Relaxed structures from a DFT study of In in place of one Pt atom 1.0 Å below the Si-terminated PtSi(011) surface; axes b < a < c

They can include metastable forms, forms that only their symmetry keeps from distorting, and reference structures, such as a clean host or a free molecule. Many lattices were held, and may come from another functional. Learned potentials proposed many of the starting structures, and made any amorphous part.

A slab (1 In, 31 Pt and 32 Si atoms), relaxed in rev-vdW-DF2 with the first 20 atoms held:
64
Lattice="8.9815 0 0 -1.863 8.7861 0 0 0 24.9" pbc="T T F"
Si 0.197 2.176 5.5
Si 5.962 3.749 5.5
Si 3.756 6.569 5.5
Si 0.54 8.143 5.5
Pt 2.426 1.629 6.359
Pt 6.959 1.682 6.359
Pt 5.985 6.022 6.359
Pt 1.537 6.075 6.359
Pt -0.69 4.241 6.709
Pt 3.758 4.189 6.709
Pt -1.664 8.582 6.709
Pt 2.869 8.634 6.709
Si 4.755 2.121 7.567
Si 1.539 3.695 7.567
Si -0.667 6.514 7.567
Si 5.098 8.088 7.567
Si 1.659 0.991 8.597
Si 7.425 2.565 8.597
Si 5.218 5.384 8.597
Si 2.002 6.958 8.597
Pt 3.857 0.472 9.505
Pt 8.393 0.525 9.524
Pt 2.987 4.911 9.539
Pt 7.411 4.875 9.508
Pt 5.215 3.029 9.832
Pt 0.722 3.079 9.767
Pt -0.226 7.429 9.784
Pt 4.291 7.482 9.791
Si 2.971 2.557 10.627
Si 0.753 5.351 10.635
Si 6.185 0.955 10.731
Si 6.529 6.973 10.654
Si -0.16 1.418 11.745
Si 6.586 4.245 11.723
Si 1.191 8.639 11.721
Si 3.427 5.826 11.756
Pt -0.171 3.731 12.497
Pt 4.428 3.739 12.643
Pt -1.011 8.146 12.574
Pt 3.393 8.143 12.574
Pt 2.139 1.928 12.804
Pt 1.214 6.275 12.842
Pt 5.695 6.362 12.824
Pt 6.703 1.819 13.037
Si 4.393 1.448 13.719
Si 2.095 4.159 13.71
Si -1.036 5.831 13.691
Si 5.781 8.561 13.986
Si 7.914 3.146 14.827
Si 1.008 0.342 14.947
Si 4.702 4.677 14.929
Si 2.444 7.529 14.874
Pt 1.162 2.656 15.58
Pt 0.209 6.979 15.574
Pt 4.701 7.082 15.592
Pt 5.718 2.543 15.689
Pt 3.356 0.869 15.761
Pt 2.461 5.181 15.811
Pt 6.934 5.243 15.766
Si 6.858 7.666 16.538
Si 5.609 0.307 16.644
Si 3.429 3.115 16.811
Si 0.182 4.727 16.764
In 8.272 1.663 17.569

A slab (1 In, 31 Pt and 32 Si atoms), relaxed in rev-vdW-DF2 with the first 20 atoms held:
64
Lattice="8.9815 0 0 -1.863 8.7861 0 0 0 24.9" pbc="T T F"
Si 0.197 2.176 5.5
Si 5.962 3.749 5.5
Si 3.756 6.569 5.5
Si 0.54 8.143 5.5
Pt 2.426 1.629 6.359
Pt 6.959 1.682 6.359
Pt 5.985 6.022 6.359
Pt 1.537 6.075 6.359
Pt -0.69 4.241 6.709
Pt 3.758 4.189 6.709
Pt -1.664 8.582 6.709
Pt 2.869 8.634 6.709
Si 4.755 2.121 7.567
Si 1.539 3.695 7.567
Si -0.667 6.514 7.567
Si 5.098 8.088 7.567
Si 1.659 0.991 8.597
Si 7.425 2.565 8.597
Si 5.218 5.384 8.597
Si 2.002 6.958 8.597
Pt 2.945 4.93 9.445
Pt 3.875 0.423 9.548
Pt 8.368 0.529 9.464
Pt 7.444 4.836 9.455
Pt 5.19 3.053 9.734
Pt 0.728 3.065 9.82
Pt -0.29 7.424 9.781
Pt 4.361 7.433 9.945
Si 6.174 0.973 10.62
Si 2.96 2.52 10.613
Si 0.73 5.357 10.598
Si 6.549 6.881 10.879
Si -0.178 1.515 11.701
Si 3.37 5.907 11.683
Si 6.528 4.52 11.764
Si 1.209 8.638 11.766
Pt 4.271 3.782 12.356
Pt -0.181 3.792 12.603
Pt -1.15 8.204 12.586
Pt 6.605 1.994 12.745
Pt 1.138 6.335 12.745
Pt 3.485 8.087 12.757
Pt 2.165 1.908 12.878
Si 4.459 1.564 13.73
Si 2.091 4.244 13.695
Si -1.133 5.987 13.713
Si 5.661 8.597 13.698
In 5.062 5.283 14.317
Si 1.284 0.463 14.858
Si 8.067 3.289 14.924
Si 2.713 7.671 15.027
Pt 5.819 2.718 15.549
Pt 0.368 7.148 15.556
Pt 1.344 2.788 15.686
Pt 8.042 0.93 15.761
Pt 2.574 5.375 15.774
Pt 3.545 0.965 15.855
Pt 7.17 5.397 16.034
Pt 4.908 7.234 16.173
Si 3.602 3.267 16.614
Si 5.794 0.59 16.828
Si 0.416 4.858 16.78
Si -1.65 7.812 16.907
Si 5.052 5.019 17.3

A slab (1 In, 31 Pt and 32 Si atoms), relaxed in rev-vdW-DF2 with the first 20 atoms held:
64
Lattice="8.9815 0 0 -1.863 8.7861 0 0 0 24.9" pbc="T T F"
Si 0.197 2.176 5.5
Si 5.962 3.749 5.5
Si 3.756 6.569 5.5
Si 0.54 8.143 5.5
Pt 2.426 1.629 6.359
Pt 6.959 1.682 6.359
Pt 5.985 6.022 6.359
Pt 1.537 6.075 6.359
Pt -0.69 4.241 6.709
Pt 3.758 4.189 6.709
Pt -1.664 8.582 6.709
Pt 2.869 8.634 6.709
Si 4.755 2.121 7.567
Si 1.539 3.695 7.567
Si -0.667 6.514 7.567
Si 5.098 8.088 7.567
Si 1.659 0.991 8.597
Si 7.425 2.565 8.597
Si 5.218 5.384 8.597
Si 2.002 6.958 8.597
Pt 2.939 4.92 9.416
Pt 8.366 0.525 9.462
Pt 7.438 4.831 9.459
Pt 3.874 0.42 9.574
Pt 5.179 3.053 9.748
Pt 0.729 3.066 9.828
Pt -0.28 7.423 9.769
Pt 4.354 7.421 9.968
Si 6.163 0.962 10.614
Si 2.964 2.527 10.64
Si 0.723 5.353 10.596
Si 6.556 6.876 10.858
Si 3.327 5.881 11.645
Si -0.163 1.538 11.684
Si 6.526 4.486 11.748
Si 1.254 8.643 11.811
Pt 4.275 3.796 12.42
Pt -1.127 8.206 12.544
Pt -0.195 3.802 12.638
Pt 6.58 1.998 12.735
Pt 1.144 6.321 12.743
Pt 2.16 1.908 12.897
Pt 3.499 8.029 12.864
Si 5.703 8.702 13.614
Si 2.131 4.244 13.74
Si -1.111 5.992 13.722
Si 4.447 1.596 13.795
In 5.05 5.781 14.037
Si 1.242 0.411 14.839
Si 7.983 3.234 14.913
Si 2.695 7.626 15.137
Pt 1.276 2.75 15.648
Pt 5.774 2.689 15.602
Pt 0.328 7.091 15.561
Pt 7.985 0.833 15.755
Pt 2.568 5.321 15.842
Pt 3.477 0.928 15.882
Pt 7.066 5.351 15.981
Pt 4.84 7.138 16.413
Si 0.342 4.81 16.729
Si 4.836 4.706 16.781
Si 5.735 0.565 16.854
Si 7.257 7.733 16.893
Si 3.276 2.998 17.102
